Relaxed structures: P-3m1 MgCl2(0001) on I41/amd GdVO4(100)

4 cells of MgCl2(0001) on 1 of GdVO4(100), with [1-100] along [001]; the film is strained by +0.9% and −1.0% in the plane and −0.3% along its normal. The learned potential PET-MAD placed the film on the substrate, for up to three pairs of terminations. DFT then relaxed up to 6 Å on each side of the interface, with the rest of the substrate held and the rest of the film rigid, and the same atoms of each slab alone.

The interface (32 Cl, 12 Gd, 16 Mg, 48 O and 12 V atoms), relaxed in r2SCAN+rVV10:
120
Lattice="6.3167 0 0 0 7.1589 0 0 0 56" pbc="T T F"
O 5.899 0 6.582
O 5.159 3.576 6.582
O 3.599 1.302 7.714
O 1.143 2.271 7.713
O 1.143 4.884 7.708
O 3.602 5.85 7.711
V 0.002 3.577 7.766
V 4.741 7.156 7.768
Gd 3.21 3.575 7.899
Gd 1.531 7.156 7.898
O 5.246 3.579 9.14
O 5.814 7.153 9.141
O 2.688 3.58 10.064
O 2.052 7.155 10.066
V 3.167 0 11.37
O 4.253 1.313 11.379
O 0.488 2.265 11.38
V 1.573 3.579 11.37
Gd 4.745 3.579 11.356
O 0.484 4.891 11.381
O 4.253 5.845 11.384
Gd 6.313 7.158 11.358
O 2.066 0 12.669
O 2.671 3.579 12.669
O 5.83 0 13.616
O 5.225 3.579 13.616
Gd 1.579 0 14.932
V 4.737 0 14.932
O 3.646 1.316 14.932
O 1.092 2.263 14.932
V 0 3.579 14.932
Gd 3.158 3.579 14.932
O 1.092 4.895 14.932
O 3.646 5.843 14.932
O 5.83 0 16.248
O 5.225 3.579 16.248
O 2.066 0 17.196
O 2.671 3.579 17.196
Gd 0 0 18.512
V 3.158 0 18.512
O 4.25 1.316 18.512
O 0.487 2.263 18.512
V 1.579 3.579 18.512
Gd 4.737 3.579 18.512
O 0.487 4.895 18.512
O 4.25 5.843 18.512
O 2.066 0 19.828
O 2.671 3.579 19.828
O 5.83 0 20.775
O 5.225 3.579 20.775
Gd 1.584 0 22.094
V 4.737 0 22.082
O 3.651 1.312 22.076
O 1.077 2.268 22.084
Gd 3.143 3.579 22.102
V 6.307 3.579 22.09
O 1.077 4.891 22.084
O 3.651 5.846 22.076
O 5.834 -0.001 23.399
O 5.207 3.579 23.407
O 2.638 3.578 24.346
O 2.078 7.157 24.332
Gd 4.699 3.578 25.628
Gd 0.018 7.157 25.607
V 1.576 3.578 25.712
V 3.143 7.157 25.695
O 4.276 1.306 25.757
O 0.441 2.27 25.783
O 0.441 4.885 25.784
O 4.276 5.849 25.758
O 2.714 3.577 26.916
O 2.004 7.157 26.896
Cl 1.671 1.8 29.25
Cl 4.895 3.579 29.164
Cl 1.672 5.357 29.249
Cl 4.888 7.158 29.158
Mg 2.735 7.158 30.54
Mg 5.927 1.788 30.601
Mg 2.736 3.579 30.553
Mg 5.928 5.369 30.601
Cl 3.814 1.787 31.915
Cl 3.814 5.37 31.915
Cl 0.644 -0.001 31.973
Cl 0.637 3.578 31.982
Cl 2.706 0 35.054
Cl 5.865 1.79 35.054
Cl 2.706 3.58 35.054
Cl 5.865 5.37 35.054
Mg 0.604 0.001 36.419
Mg 3.763 1.791 36.419
Mg 0.604 3.58 36.419
Mg 3.763 5.37 36.419
Cl 4.818 0 37.786
Cl 1.659 1.79 37.786
Cl 4.818 3.58 37.786
Cl 1.659 5.37 37.786
Cl 2.706 0 40.883
Cl 5.865 1.79 40.883
Cl 2.706 3.58 40.883
Cl 5.865 5.37 40.883
Mg 0.604 0.001 42.249
Mg 3.763 1.791 42.249
Mg 0.604 3.58 42.249
Mg 3.763 5.37 42.249
Cl 4.818 0 43.615
Cl 1.659 1.79 43.615
Cl 4.818 3.58 43.615
Cl 1.659 5.37 43.615
Cl 2.735 0.003 46.682
Cl 5.893 1.793 46.682
Cl 2.735 3.582 46.682
Cl 5.893 5.372 46.682
Mg 0.632 0.004 48.046
Mg 3.79 1.794 48.046
Mg 0.632 3.584 48.046
Mg 3.79 5.373 48.046
Cl 4.846 0.003 49.421
Cl 1.688 1.792 49.421
Cl 4.846 3.582 49.421
Cl 1.688 5.372 49.421

The strained slab of P-3m1 MgCl2(0001) alone (32 Cl and 16 Mg atoms), relaxed in r2SCAN+rVV10:
48
Lattice="6.3167 0 0 0 7.1589 0 0 0 33.6" pbc="T T F"
Cl 4.815 0.004 6.682
Cl 1.656 1.791 6.678
Cl 4.815 3.581 6.678
Cl 1.658 5.371 6.68
Mg 2.711 0.004 8.057
Mg 5.87 1.794 8.058
Mg 2.711 3.581 8.054
Mg 5.869 5.373 8.056
Cl 0.61 0.002 9.422
Cl 3.77 1.794 9.421
Cl 0.611 3.585 9.422
Cl 3.766 5.37 9.42
Cl 2.686 0.002 12.555
Cl 5.844 1.791 12.555
Cl 2.686 3.581 12.555
Cl 5.844 5.371 12.555
Mg 0.584 0.002 13.92
Mg 3.742 1.792 13.92
Mg 0.584 3.582 13.92
Mg 3.742 5.371 13.92
Cl 4.797 0.001 15.287
Cl 1.639 1.791 15.287
Cl 4.797 3.581 15.287
Cl 1.639 5.371 15.287
Cl 2.686 0.002 18.384
Cl 5.844 1.791 18.384
Cl 2.686 3.581 18.384
Cl 5.844 5.371 18.384
Mg 0.584 0.002 19.75
Mg 3.742 1.792 19.75
Mg 0.584 3.582 19.75
Mg 3.742 5.371 19.75
Cl 4.797 0.001 21.116
Cl 1.639 1.791 21.116
Cl 4.797 3.581 21.116
Cl 1.639 5.371 21.116
Cl 2.714 0.004 24.183
Cl 5.873 1.794 24.183
Cl 2.714 3.583 24.183
Cl 5.873 5.373 24.183
Mg 0.611 0.005 25.547
Mg 3.769 1.795 25.547
Mg 0.611 3.585 25.547
Mg 3.769 5.374 25.547
Cl 4.826 0.004 26.922
Cl 1.668 1.793 26.922
Cl 4.826 3.583 26.922
Cl 1.668 5.373 26.922
